Relaxed structures: I4/mmm WSi2(001) on Pm-3m NbRh3(110)

6 cells of WSi2(001) on 3 of NbRh3(110), with [100] along [1-11]; the film is strained by +4.3% and −1.6% in the plane and −0.4% along its normal. The learned potential PET-MAD placed the film on the substrate, for up to three pairs of terminations. DFT then relaxed up to 6 Å on each side of the interface, with the rest of the substrate held and the rest of the film rigid, and the same atoms of each slab alone.

The interface (15 Nb, 45 Rh, 36 Si and 18 W atoms), relaxed in r2SCAN+rVV10:
114
Lattice="3.8597 5.4584 0 -7.7194 5.4584 0 0 0 38.4" pbc="T T F"
Rh -3.861 5.45 7.284
Rh -0.002 5.451 7.284
Rh -3.861 10.909 7.284
Nb 0 2.726 7.365
Nb -3.86 8.185 7.365
Nb 0 8.185 7.365
Rh -1.93 1.375 8.463
Rh -1.931 4.073 8.463
Rh 1.928 4.073 8.463
Rh -5.789 6.834 8.463
Rh -1.93 6.834 8.463
Rh -1.931 9.531 8.463
Nb -0.001 0 9.891
Rh -0.001 2.725 9.882
Nb -3.861 5.458 9.891
Nb -0.001 5.458 9.891
Rh -3.86 8.183 9.882
Rh -0.001 8.183 9.882
Rh -1.93 4.092 11.257
Rh 1.93 4.092 11.257
Rh -5.79 6.82 11.256
Rh -1.93 6.82 11.256
Rh 1.93 6.82 11.256
Rh -1.93 9.551 11.257
Rh 0 0 12.621
Nb -3.86 2.729 12.621
Nb 0 2.729 12.621
Rh -3.86 5.458 12.621
Rh 0 5.458 12.621
Nb -3.86 8.188 12.621
Rh -1.93 1.365 13.986
Rh -5.79 4.094 13.986
Rh -1.93 4.094 13.986
Rh 1.93 4.094 13.986
Rh -5.79 6.823 13.986
Rh -1.93 6.823 13.986
Nb 0.004 0.005 15.315
Rh -0.007 2.721 15.343
Nb -3.844 5.458 15.346
Nb -0.008 5.474 15.315
Rh -3.865 8.179 15.343
Rh -3.854 2.73 15.387
Rh -1.931 1.371 16.733
Rh 1.904 4.106 16.691
Rh -5.784 6.801 16.712
Rh -1.935 6.824 16.738
Rh -1.931 9.543 16.707
Rh -1.912 4.075 16.754
Nb 0.082 2.738 17.979
Rh -3.88 5.412 18
Rh 3.804 5.419 17.975
Rh 0.004 5.465 18.038
Nb -3.864 8.21 17.987
Nb -3.826 2.723 18.1
Rh -5.837 4.151 19.397
Rh -1.916 4.077 19.488
Rh 1.832 4.078 19.483
Rh -2.075 6.704 19.483
Rh -1.642 1.378 19.606
Rh -4.934 7.021 20.028
Si -7.027 6.166 20.073
Si 0.288 5.853 20.325
Si -3.646 5.016 20.655
Si -3.914 9.321 20.846
Si -0.383 3.06 20.852
Si -1.137 8.008 20.968
W -2.854 2.684 22.136
W 1.617 3.524 22.221
W -1.092 5.406 22.229
W -3.486 7.218 22.235
W -0.406 0.832 22.258
W -5.533 4.555 22.259
Si 1.214 5.807 23.347
Si -0.63 3.135 23.439
Si -3.303 4.934 23.422
Si -5.847 6.788 23.42
Si -1.244 7.728 23.461
Si -3.892 9.499 23.468
Si -0.352 0.847 24.791
Si -2.895 2.661 24.762
Si 1.585 3.585 24.778
Si -5.501 4.509 24.794
Si -0.979 5.403 24.788
Si -3.562 7.218 24.79
W -0.668 3.126 26.079
W -3.241 4.946 26.079
W 1.262 5.855 26.079
W -5.814 6.765 26.079
W -1.311 7.675 26.079
W -3.884 9.494 26.079
Si -0.344 0.85 27.355
Si -2.917 2.67 27.355
Si 1.586 3.58 27.355
Si -5.49 4.489 27.355
Si -0.987 5.399 27.355
Si -3.56 7.218 27.355
Si -0.664 3.121 28.653
Si -3.237 4.94 28.653
Si 1.266 5.85 28.653
Si -5.81 6.76 28.653
Si -1.307 7.67 28.653
Si -3.88 9.489 28.653
W -0.345 0.847 29.904
W -2.918 2.667 29.904
W 1.585 3.576 29.904
W -5.491 4.486 29.904
W -0.988 5.396 29.904
W -3.561 7.215 29.904
Si -0.663 3.12 31.154
Si -3.236 4.94 31.154
Si 1.267 5.849 31.154
Si -5.809 6.759 31.154
Si -1.306 7.669 31.154
Si -3.879 9.488 31.154

The strained slab of I4/mmm WSi2(001) alone (36 Si and 18 W atoms), relaxed in r2SCAN+rVV10:
54
Lattice="3.8597 5.4584 0 -7.7194 5.4584 0 0 0 24" pbc="T T F"
Si -0.672 3.142 6.922
Si -3.245 4.962 6.922
Si 1.258 5.871 6.922
Si -5.818 6.781 6.922
Si -1.315 7.691 6.922
Si -3.888 9.51 6.922
W -0.35 0.868 8.145
W -2.923 2.688 8.145
W 1.579 3.598 8.145
W -5.497 4.507 8.145
W -0.994 5.417 8.145
W -3.567 7.237 8.145
Si -0.671 3.142 9.414
Si -3.244 4.962 9.414
Si 1.258 5.872 9.414
Si -5.818 6.781 9.414
Si -1.315 7.691 9.414
Si -3.888 9.511 9.414
Si -0.35 0.866 10.71
Si -2.923 2.686 10.71
Si 1.58 3.595 10.71
Si -5.496 4.505 10.71
Si -0.993 5.415 10.71
Si -3.566 7.234 10.71
W -0.671 3.14 12
W -3.244 4.96 12
W 1.258 5.87 12
W -5.818 6.779 12
W -1.315 7.689 12
W -3.888 9.508 12
Si -0.348 0.865 13.277
Si -2.921 2.684 13.277
Si 1.582 3.594 13.277
Si -5.494 4.504 13.277
Si -0.991 5.413 13.277
Si -3.564 7.233 13.277
Si -0.668 3.135 14.574
Si -3.241 4.955 14.574
Si 1.262 5.864 14.574
Si -5.814 6.774 14.574
Si -1.311 7.684 14.574
Si -3.884 9.503 14.574
W -0.349 0.862 15.825
W -2.922 2.681 15.825
W 1.581 3.591 15.825
W -5.495 4.5 15.825
W -0.992 5.41 15.825
W -3.565 7.23 15.825
Si -0.666 3.134 17.075
Si -3.24 4.954 17.075
Si 1.263 5.864 17.075
Si -5.813 6.773 17.075
Si -1.31 7.683 17.075
Si -3.883 9.503 17.075

The interface (15 Nb, 45 Rh, 36 Si and 18 W atoms), relaxed in r2SCAN+rVV10:
114
Lattice="3.8597 5.4584 0 -7.7194 5.4584 0 0 0 38.4" pbc="T T F"
Rh -5.784 4.482 6.913
Rh -1.924 4.482 6.913
Rh 1.936 4.482 6.913
Nb 0 0.073 8.142
Nb -3.86 5.532 8.142
Nb 0 5.532 8.142
Rh -3.859 2.753 8.153
Rh 0 2.753 8.153
Rh -3.86 8.212 8.153
Rh -1.931 1.392 9.461
Rh -5.789 4.101 9.473
Rh -1.929 4.101 9.473
Rh 1.931 4.101 9.473
Rh -5.79 6.851 9.461
Rh -1.931 6.851 9.461
Rh 0 0.003 10.823
Nb -3.861 2.731 10.792
Nb -0.001 2.731 10.792
Rh -3.86 5.462 10.823
Rh 0 5.462 10.823
Nb -3.861 8.189 10.792
Rh -1.93 4.09 12.181
Rh 1.929 4.09 12.181
Rh -5.789 6.815 12.188
Rh -1.93 6.815 12.188
Rh 1.93 6.815 12.188
Rh -1.93 9.548 12.181
Nb 0 0 13.533
Rh -3.86 2.729 13.533
Rh 0 2.729 13.533
Nb -3.86 5.458 13.533
Nb 0 5.458 13.533
Rh -3.86 8.188 13.533
Rh -5.801 4.106 14.923
Rh -1.93 4.094 14.879
Rh 1.933 4.108 14.9
Rh -5.785 6.833 14.905
Rh -1.926 6.834 14.906
Rh 1.922 6.827 14.912
Nb 0.008 2.719 16.207
Rh -3.859 5.462 16.245
Nb -3.871 8.218 16.236
Nb -0.021 8.199 16.24
Rh -0.006 0.027 16.311
Rh 0.001 5.467 16.27
Rh -1.932 4.091 17.55
Rh 1.912 4.112 17.646
Rh -5.727 6.83 17.645
Rh -1.947 6.879 17.625
Rh -5.735 4.124 17.708
Rh 1.836 6.847 17.693
Nb -0.228 5.401 18.931
Nb -3.735 5.501 18.889
Nb 3.792 5.481 18.902
Rh 0.076 2.685 18.963
Rh -3.765 8.205 19.114
Rh -0.359 7.972 19.512
Rh -1.964 3.81 20.149
Si 1.731 6.816 20.192
Si -5.707 7.304 20.204
Rh 1.816 4.407 20.323
Rh -5.807 4.943 20.376
Si -1.541 6.87 21.161
Si -0.364 2.585 21.323
Si -3.629 4.471 21.422
Si -3.885 8.963 21.352
W -3.03 2.173 22.517
W 3.44 5.737 22.529
W -1.046 4.81 22.579
W -3.656 6.684 22.578
W 1.578 2.961 22.677
W -1.747 9.25 22.711
Si 1.199 5.294 23.701
Si -0.737 2.519 23.835
Si -5.926 6.144 23.784
Si -1.379 7.033 23.825
Si -3.275 4.368 23.856
Si -3.967 8.925 23.898
Si 3.426 5.731 25.141
Si 0.865 7.522 25.148
Si 1.501 2.988 25.185
Si -1.032 4.815 25.15
Si -3.646 6.63 25.161
Si -1.703 9.358 25.2
W -0.742 2.535 26.459
W -3.315 4.355 26.459
W 1.188 5.265 26.459
W -5.888 6.174 26.459
W -1.385 7.084 26.459
W -3.958 8.904 26.459
Si 1.512 2.989 27.736
Si -1.062 4.808 27.736
Si 3.441 5.718 27.736
Si -3.635 6.628 27.736
Si 0.868 7.538 27.736
Si -1.705 9.357 27.736
Si -0.739 2.53 29.033
Si -3.312 4.35 29.033
Si 1.191 5.26 29.033
Si -5.885 6.169 29.033
Si -1.382 7.079 29.033
Si -3.955 8.898 29.033
W 1.51 2.986 30.284
W -1.063 4.805 30.284
W 3.44 5.715 30.284
W -3.636 6.625 30.284
W 0.867 7.535 30.284
W -1.706 9.354 30.284
Si -0.737 2.53 31.535
Si -3.31 4.349 31.535
Si 1.193 5.259 31.535
Si -5.883 6.168 31.535
Si -1.38 7.078 31.535
Si -3.953 8.898 31.535

The interface (15 Nb, 45 Rh, 36 Si and 18 W atoms), relaxed in r2SCAN+rVV10:
114
Lattice="3.8597 5.4584 0 -7.7194 5.4584 0 0 0 38.4" pbc="T T F"
Rh -5.787 4.115 7.237
Rh -1.927 4.115 7.237
Rh 1.933 4.115 7.237
Rh -5.788 6.794 7.237
Rh -1.929 6.794 7.237
Rh 1.931 6.794 7.237
Nb 0 0.002 8.421
Nb -3.859 5.46 8.421
Nb 0 5.46 8.421
Rh -3.859 2.73 8.527
Rh 0.001 2.73 8.527
Rh -3.859 8.188 8.527
Rh -5.79 4.095 9.853
Rh -1.93 4.095 9.853
Rh 1.929 4.095 9.853
Rh -5.789 6.821 9.851
Rh -1.929 6.821 9.851
Rh 1.93 6.821 9.851
Rh 0 0 11.213
Nb -3.86 2.732 11.179
Nb 0 2.732 11.179
Rh -3.859 5.458 11.213
Rh 0.001 5.458 11.213
Nb -3.86 8.19 11.179
Rh -1.93 1.365 12.55
Rh -5.79 4.094 12.55
Rh -1.93 4.094 12.55
Rh 1.93 4.094 12.55
Rh -5.79 6.823 12.55
Rh -1.93 6.823 12.55
Nb 0 0 13.915
Rh -3.86 2.729 13.915
Rh 0 2.729 13.915
Nb -3.86 5.458 13.915
Nb 0 5.458 13.915
Rh -3.86 8.188 13.915
Rh -1.928 1.385 15.299
Rh -1.923 4.095 15.288
Rh 1.939 4.105 15.289
Rh -5.791 6.833 15.289
Rh -1.935 6.845 15.282
Rh -1.936 9.544 15.285
Nb -3.86 2.739 16.613
Nb 0.038 2.734 16.631
Rh -3.867 5.463 16.613
Rh -0.004 5.478 16.634
Nb -3.875 8.218 16.624
Rh 0.008 0.015 16.661
Rh -1.949 1.409 18.02
Rh -5.769 4.111 18.024
Rh -1.844 4.104 18.008
Rh 1.909 4.14 18.039
Rh -5.731 6.827 18.048
Rh -2.002 6.807 17.997
Nb -3.796 5.16 19.235
Nb 0.009 0.095 19.253
Nb 0.008 5.674 19.28
Rh -0.153 2.709 19.658
Rh -3.776 8.406 19.703
Si -1.367 8.004 19.905
Rh -2.97 2.862 20.097
Si 1.616 3.931 20.408
Si -5.354 6.867 20.403
Si -1.457 1.173 21.003
Si -6.263 4.578 21.033
Si -1.909 5.626 21.063
W -4.128 5.161 22.188
W 0.307 6.09 22.224
W 0.906 1.538 22.287
W -1.573 3.378 22.309
W 3.026 4.316 22.28
W -2.292 7.894 22.308
Si -3.856 2.891 23.427
Si 0.704 3.853 23.43
Si -4.512 7.445 23.432
Si -1.311 1.083 23.526
Si -6.359 4.761 23.545
Si -1.896 5.636 23.549
Si 0.991 1.57 24.845
Si -1.585 3.369 24.84
Si 2.913 4.265 24.844
Si -4.151 5.185 24.832
Si 0.338 6.092 24.826
Si -2.229 7.911 24.848
W -1.267 1.091 26.13
W -3.84 2.911 26.13
W 0.663 3.821 26.13
W -6.413 4.731 26.13
W -1.91 5.64 26.13
W -4.483 7.46 26.13
Si 0.987 1.545 27.407
Si -1.586 3.365 27.407
Si 2.917 4.274 27.407
Si -4.159 5.184 27.407
Si 0.344 6.094 27.407
Si -2.229 7.913 27.407
Si -1.263 1.086 28.704
Si -3.836 2.906 28.704
Si 0.667 3.816 28.704
Si -6.41 4.725 28.704
Si -1.907 5.635 28.704
Si -4.48 7.454 28.704
W 0.986 1.542 29.955
W -1.588 3.361 29.955
W 2.916 4.271 29.955
W -4.161 5.181 29.955
W 0.342 6.091 29.955
W -2.231 7.91 29.955
Si -1.262 1.085 31.205
Si -3.835 2.905 31.205
Si 0.668 3.815 31.205
Si -6.408 4.724 31.205
Si -1.905 5.634 31.205
Si -4.478 7.454 31.205
